Relaxed structures from a DFT study of an O vacancy near the interface of amorphous HfO2 on amorphous In3GaZn2O8

They can include metastable forms and reference structures, such as a clean host or a free molecule. Learned potentials proposed many of the starting structures, and made any amorphous part.

A periodic cell (Ga20Hf80In60O319Zn40), relaxed in HSE06:
519
Lattice="11 11 0 -11 11 0 0 0 26.6804" pbc="T T T"
O 5.222 14.381 0.031
O 4.313 5.727 0.29
In 1.722 9.208 0.256
In 1.672 20.272 0.296
O 4.304 16.891 0.352
O 5.025 10.987 0.505
O -5.981 11.102 0.572
O 3.477 8.249 0.695
O -7.55 8.351 0.741
Ga 0.793 4.062 0.76
Ga 0.819 15.093 0.761
O -0.543 5.372 0.902
In -1.359 1.785 0.978
In -1.366 12.848 0.975
O -0.502 16.415 0.953
O 0.437 7.733 1.091
Zn 5.033 12.801 1.115
Zn -5.888 12.987 1.157
O 0.357 18.825 1.152
O -3.967 5.381 1.422
Zn 6.868 7.355 1.39
Zn -4.099 7.451 1.45
O -3.996 16.297 1.403
O -3.576 9.706 1.482
O 7.404 9.683 1.457
O -2.182 18.361 1.506
O -2.132 7.388 1.584
In -1.401 9.422 1.807
O 0.577 2.569 1.919
In 4.847 9.49 1.948
O 0.684 10.182 1.881
In -9.082 11.949 1.924
In 1.885 11.916 1.9
O 0.61 13.578 1.902
In -1.424 20.36 1.851
O 0.686 21.238 1.947
O 1.907 5.041 1.975
In -6.165 9.568 1.971
O 1.9 16.089 1.989
In 3.65 6.48 2.077
Zn 5.773 15.108 2.103
In 3.614 17.579 2.146
Zn -3.783 11.449 2.342
Zn 7.21 11.414 2.318
In -2.129 5.275 2.362
Ga 0.734 6.452 2.409
O 3.527 13.128 2.434
O -7.449 13.174 2.429
In -2.145 16.306 2.377
Ga 0.661 17.473 2.427
O -1.764 11.424 2.511
O 9.226 11.382 2.505
O 6.426 13.273 2.481
O -4.552 13.315 2.605
O 5.346 7.601 2.716
O -1.843 3.216 2.792
O -5.645 7.668 2.77
O -1.81 14.213 2.78
Zn -4.87 15.229 2.76
O 3.096 10.39 2.901
O -7.904 10.43 2.976
Zn 3.018 14.822 3.243
Zn 3.015 3.815 3.296
O 2.122 7.349 3.263
O 2.053 18.367 3.298
O 4.606 16.033 3.359
O 4.551 5.05 3.478
O 5.742 10.691 3.539
O -5.232 10.724 3.571
O -0.506 5.963 3.655
In 1.524 9.238 3.693
O -0.634 17.064 3.674
In 1.507 20.273 3.744
Zn 4.185 11.828 3.835
Zn -6.77 11.892 3.83
O -0.738 9.104 3.9
Zn 7.689 13.478 3.943
In -0.027 3.399 4.011
In -0.011 14.328 3.996
O -0.751 20.119 3.97
Zn -3.203 13.461 4.067
O -3.439 16.253 4.105
O -3.083 5.656 4.26
O 0.627 12.281 4.339
O 0.588 1.339 4.384
In -5.209 6.551 4.61
In 5.735 6.577 4.638
In -1.085 11.11 4.56
In 9.921 11.128 4.584
In -1.767 7.398 4.678
O 7.271 8.069 4.69
O 1.832 14.993 4.734
O 1.836 3.979 4.791
O -3.727 8.111 4.848
O 7.982 11.688 4.931
O -2.992 11.692 5.018
In -1.677 18.461 4.964
In -4.384 9.939 5.335
In 6.625 9.89 5.276
O 3.454 12.307 5.497
O -7.551 12.371 5.473
O -1.206 14.753 5.639
O -1.18 3.755 5.676
O 3.82 6.917 5.69
O 1.837 9.314 5.746
O 7.089 14.106 5.688
O 3.845 17.892 5.673
O -3.914 14.051 5.834
O 1.786 20.188 5.801
Ga -2.898 4.671 5.867
Ga -2.959 15.658 5.882
In 2.604 5.268 6.221
In 2.614 16.25 6.177
O -4.687 5.517 6.33
O -6.306 9.719 6.319
O 4.739 9.702 6.315
In 1.522 12.107 6.262
In -9.494 12.214 6.267
O -4.673 16.562 6.36
Ga -7.655 8.439 6.521
Ga 3.34 8.479 6.519
O -1.086 7.921 6.558
O 10.688 10.938 6.611
O -0.367 11.029 6.57
Zn 5.518 14.596 6.838
Ga -6.762 11.439 6.852
Ga 4.258 11.401 6.894
In 7.623 12.415 6.941
Zn -5.492 14.578 6.928
Zn 0.322 9.168 6.995
O 7.445 10.335 7.149
In -3.389 12.386 7.103
O -3.595 10.312 7.215
Zn 0.493 20.172 7.274
O -5.47 12.559 7.445
O 5.569 12.564 7.378
O 3.824 15.218 7.449
O 1.03 16.527 7.44
O 3.854 4.305 7.517
O -2.217 5.345 7.489
O 1.033 5.536 7.495
Ga -2.016 18.1 7.537
In -0.4 14.993 7.635
O -2.241 16.229 7.582
In -0.43 4.02 7.685
O 2.746 11.294 7.913
O -8.275 11.37 7.864
O 0.844 13.255 7.919
O -1.926 2.331 8.045
O 0.845 2.299 7.952
Ga -1.835 7.077 7.966
Zn -4.551 6.046 8.146
Zn -4.756 17.115 8.146
O -1.926 13.357 8.199
O 2.834 8.118 8.259
O -0.558 18.856 8.328
O 2.752 19.156 8.269
O 7.493 7.573 8.606
In -0.666 11.57 8.6
In 10.326 11.654 8.587
O -3.442 7.58 8.765
O 6.352 15.074 8.769
O 0.519 9.76 8.877
O -4.686 15.095 8.856
Zn 1.461 17.687 8.932
Zn 1.493 6.735 8.989
In 7.035 9.642 9.039
In -3.962 9.713 9.148
O 0.652 20.98 9.137
O -0.573 7.027 9.316
Zn 5.43 12.331 9.388
Zn 2.143 12.933 9.355
Zn -8.885 13 9.416
In 2.645 9.795 9.533
In -8.237 9.943 9.462
Zn -5.597 12.331 9.462
In 4.332 15.45 9.478
In 4.296 4.481 9.578
O 5.05 10.398 9.561
O -3.77 11.887 9.602
In -2.967 3.378 9.747
O 9.02 10.135 9.667
O -6.134 10.386 9.659
O 7.288 12.316 9.722
In -2.845 14.732 9.658
O -0.954 4.239 9.804
O -5.666 6.38 9.797
O 5.259 6.444 9.834
O -1.906 9.999 9.774
O -0.788 15.486 9.787
O -7.009 13.482 9.915
O 3.997 13.457 9.882
Ga -0.584 19.823 10.05
O 2.728 16.644 10.227
O 2.663 5.673 10.27
Ga -0.465 8.805 10.284
O -0.591 1.237 10.546
O -0.55 12.188 10.54
O 2.326 11.451 10.742
O 0.603 18.289 10.654
Ga -1.185 5.903 10.792
O 1.339 8.038 10.751
O -8.614 11.511 10.811
In 7.014 7.033 10.931
Ga -0.945 17.04 10.925
In -3.945 7.05 10.961
In -7.091 7.101 11.12
O -4.517 9.009 11.134
O 6.684 9.064 11.134
O -1.881 18.692 11.076
O 1.64 3.003 11.194
O -2.976 5.255 11.165
In 3.771 7.194 11.169
In -2.498 11.63 11.203
In 8.494 11.612 11.239
O 1.654 13.952 11.168
O -2.881 16.328 11.212
O -1.84 7.659 11.36
O -7.712 9 11.469
O 3.61 9.167 11.528
Ga 5.208 10.126 11.523
In -0.39 3.033 11.631
Ga -5.97 10.094 11.581
O -2.519 13.754 11.572
In -0.388 14.024 11.553
O -2.484 2.716 11.792
Zn -10.253 11.343 11.782
Zn 0.781 11.391 11.886
In 3.584 12.902 11.917
In -7.435 12.95 11.968
O -0.096 20.583 11.966
O 4.044 4.087 12.122
In 2.031 4.802 12.132
O -0.18 9.695 12.128
O 4.054 15.029 12.134
In 2.056 15.753 12.089
O -0.124 5.244 12.189
O -5.598 11.867 12.223
O 5.46 11.877 12.22
O -0.13 16.077 12.287
O 5.431 6.748 12.531
O -5.543 6.702 12.555
In 1.335 19.201 12.649
In 1.309 8.319 12.823
Zn -2.966 4.216 12.915
Zn -2.93 15.195 12.875
In -1.84 19.759 12.95
O -2.991 10.709 12.965
O 8.139 10.673 13.012
O -0.14 1.468 13.148
In -1.876 8.83 13.097
O 2.629 17.565 13.102
O 2.62 6.607 13.179
O -0.194 12.551 13.162
Ga 5.005 5.104 13.271
Ga 4.973 16.063 13.295
O 2.612 11.978 13.541
O -5.898 9.811 13.582
O -8.349 12.04 13.618
O 5.242 9.856 13.671
O -0.313 18.392 13.731
O -4.587 15.077 13.777
O 6.393 15.068 13.825
O -0.312 7.493 13.886
O 1.216 3.931 13.96
Zn -5.134 8.038 13.975
Zn 5.925 8.051 13.963
O 1.316 14.914 13.995
O -3.212 18.712 14.012
O -3.269 7.823 14.149
Hf -4.667 11.377 14.182
Hf 6.375 11.427 14.22
Zn -7.708 10.346 14.339
Zn 3.401 10.357 14.325
O -1.821 4.621 14.427
Hf -0.035 5.584 14.392
O -1.802 15.541 14.424
Hf -0.012 16.521 14.393
O 2.197 19.723 14.599
Hf 1.182 2.023 14.693
O 2.252 8.764 14.666
Zn 9.794 11.7 14.667
Zn -1.205 11.759 14.724
Hf 1.214 13.025 14.687
O 4.343 5.302 15.004
O 4.318 16.308 15.018
O -5.762 12.913 15.081
O 5.208 12.916 15.105
Hf 3.124 18.018 15.346
Hf 3.158 6.997 15.356
O 0.492 10.937 15.381
O -10.505 10.952 15.403
O -2.94 11.457 15.362
O 8.08 11.47 15.378
Zn -2.693 17.731 15.539
O -0.582 2.441 15.643
Zn -2.71 6.726 15.575
O 4.926 7.977 15.649
O -6.107 7.977 15.666
O -0.525 13.438 15.685
O 1.493 5.926 15.823
Hf -5.154 14.888 15.758
Hf 5.814 14.9 15.795
O 1.494 16.909 15.819
O -5.169 10.719 16.126
O 5.883 10.773 16.191
O 2.474 13.348 16.246
O -8.538 13.373 16.236
O -0.989 16.948 16.243
O -0.992 5.954 16.269
O -7.891 10.699 16.296
O 3.135 10.711 16.279
Hf -1.753 3.864 16.439
O -4.044 5.451 16.39
O -3.504 13.804 16.391
O 7.475 13.809 16.402
Hf -1.738 14.86 16.444
O -4.02 16.446 16.363
Hf -9.641 9.732 16.694
Hf 1.381 9.743 16.674
Hf -6.664 12.209 16.823
Hf 4.347 12.203 16.864
O 7.653 7.943 17.037
O -3.359 7.93 17.081
Hf -5.189 8.927 17.203
Hf 5.822 8.936 17.196
O 2.473 18.833 17.242
O 2.514 7.836 17.273
Hf -3.204 11.921 17.304
Hf 7.787 11.918 17.316
O -6.319 14.38 17.317
O -0.192 8.297 17.382
O 4.649 14.389 17.355
O -0.205 19.286 17.383
O 0.135 4.108 17.595
Hf 0.647 6.42 17.649
O 0.156 15.126 17.597
Hf 0.657 17.414 17.643
O -1.522 10.693 17.658
O 9.471 10.689 17.669
Hf 2.011 3.314 17.914
Hf 2.037 14.319 17.912
O -1.754 2.083 18.244
O -2.367 4.659 18.223
O -1.746 13.085 18.238
O -2.35 15.664 18.215
Hf -1.952 8.818 18.34
O -5.056 12.259 18.291
O 5.955 12.277 18.34
Hf -3.907 17.022 18.33
Hf -1.958 19.81 18.343
Hf -3.914 6.026 18.358
O -5.691 7.388 18.438
O 5.319 7.395 18.419
O -6.493 9.89 18.531
O 4.502 9.905 18.516
O -3.775 10.035 18.505
O 7.223 10.018 18.52
O -9.716 10.672 18.482
O 1.297 10.69 18.468
O 2.18 5.185 18.704
O -7.631 12.889 18.668
O 3.37 12.889 18.696
O 2.195 16.19 18.716
O 0.902 2.134 19.126
O 0.906 13.151 19.128
Hf -0.518 0.571 19.234
Hf -0.503 11.578 19.223
O -5.012 15.805 19.299
O 5.975 15.812 19.324
Hf -0.953 3.686 19.438
Hf -7.349 8.155 19.437
Hf 3.62 8.153 19.376
Hf -5.752 13.993 19.425
Hf -0.93 14.688 19.434
O -0.314 5.886 19.503
O -2.649 7.203 19.506
Hf 5.243 14 19.472
O -0.296 16.89 19.507
O -2.646 18.188 19.484
O 1.506 7.731 19.745
O 1.537 18.736 19.762
O -0.976 9.508 19.991
Hf -5.1 10.707 20.025
Hf 5.897 10.697 20.031
O -0.977 20.49 19.998
Hf -8.505 11.69 20.088
Hf 2.507 11.688 20.107
O -4.171 13.429 20.492
O 6.832 13.47 20.532
Hf 1.53 5.792 20.63
O 3.63 6.567 20.637
Hf 1.546 16.793 20.643
O -1.166 1.951 20.7
O -2.284 4.514 20.739
O 2.721 9.72 20.734
O -6.485 12.036 20.717
O 4.527 12.044 20.74
O -1.158 12.954 20.702
O -2.276 15.502 20.722
O 3.642 17.558 20.686
O -8.278 9.737 20.762
O -5.932 9.042 20.917
O 5.074 9.031 20.898
O 0.486 4.002 21.03
O -10.365 11.196 21.005
O 0.646 11.2 21.002
O 0.497 15.005 21.035
Hf -1.7 6.356 21.144
O -6.694 14.688 21.124
Hf -1.687 17.344 21.135
Hf 0.71 9.088 21.189
O 4.314 14.7 21.192
Hf 0.716 20.085 21.198
O -3.676 10.637 21.379
O 7.33 10.641 21.374
O -8.702 12.934 21.714
O 2.311 12.937 21.733
O 0.105 6.995 21.876
O 0.12 17.988 21.88
Hf -3.514 3.518 22.018
Hf -3.509 14.482 21.982
Hf 0.313 2.155 22.082
O -2.947 7.629 22.11
Hf 0.325 13.162 22.083
O -2.952 18.606 22.082
Hf 4.399 5.495 22.206
Hf 4.383 16.502 22.283
O -4.598 5.236 22.406
O -4.583 16.203 22.372
O 2.259 5.651 22.52
Hf 3.906 9.13 22.588
Hf -7.096 9.176 22.623
Hf 8.219 9.516 22.649
Hf -6.847 13.159 22.644
O 2.254 16.632 22.553
Hf -2.779 9.546 22.675
Hf 4.163 13.156 22.683
O 1.965 8.564 22.811
O -0.766 9.428 22.799
O 1.972 19.573 22.835
O -0.764 20.392 22.797
O -2.158 5.371 23.086
O 4.201 11.029 23.116
O -6.787 11.072 23.138
O -2.13 16.367 23.058
O -4.807 13.362 23.244
O -2.084 2.623 23.262
O -6.194 7.411 23.287
O 4.802 7.359 23.251
O 6.202 13.367 23.272
O -2.115 13.628 23.283
O 4.029 4.056 23.605
O 0.584 0.688 23.721
O 0.613 11.697 23.727
O 4.059 15.052 23.701
O 0.428 3.263 23.818
Hf -3.748 6.618 23.799
Hf 1.343 6.873 23.816
O 0.417 14.262 23.82
Hf -3.731 17.583 23.791
Hf 1.347 17.876 23.832
O 7.28 8.648 24.243
O 8.624 10.908 24.224
O -3.705 8.668 24.274
O -2.376 10.933 24.261
Hf -1.279 4.214 24.546
O 3.23 12.818 24.59
O -7.801 12.862 24.568
Hf -1.296 15.241 24.559
Hf -0.476 10.275 24.698
Hf -3.473 12.728 24.682
Hf 7.567 12.685 24.656
Hf -0.489 21.241 24.689
O 3.749 9.174 24.823
O -0.083 5.925 24.901
O -7.249 9.259 24.863
O 6.135 11.213 24.944
O -0.049 16.914 24.928
O -5.261 5.846 25.022
O 5.771 5.799 24.99
O 2.801 6.297 25.021
O -4.856 11.206 24.963
O 2.825 17.335 25.043
O 0.588 8.518 25.23
Hf 1.154 1.9 25.265
Hf 4.119 11.086 25.251
Hf -6.863 11.173 25.301
Hf 1.171 12.935 25.261
O 0.594 19.511 25.254
O -2.996 3.519 25.439
O -2.559 17.25 25.445
O -2.607 6.265 25.493
O -2.974 14.53 25.483
Hf 3.82 4.296 25.576
Hf 4.491 7.362 25.574
Hf -6.514 7.462 25.617
Hf 3.853 15.424 25.665
Hf -3.679 9.926 26.087
Hf 7.296 9.89 26.072
O -0.148 0.552 26.197
O -0.437 3.101 26.203
O -1.685 9.171 26.229
O -0.15 11.611 26.193
O -0.41 14.155 26.216
O -1.71 20.16 26.199
O 2.128 3.514 26.285
Zn -4.132 4.813 26.274
O -5.741 14.126 26.307
O 2.161 14.556 26.277
Zn -4.308 15.64 26.327
Hf -0.974 7.12 26.372
Hf -0.989 18.127 26.366
O 6.041 8.298 26.529
O -8.634 11.318 26.514
O 2.373 11.264 26.494
O -4.955 8.357 26.569
O -3.038 11.992 26.64
O 7.969 11.97 26.605
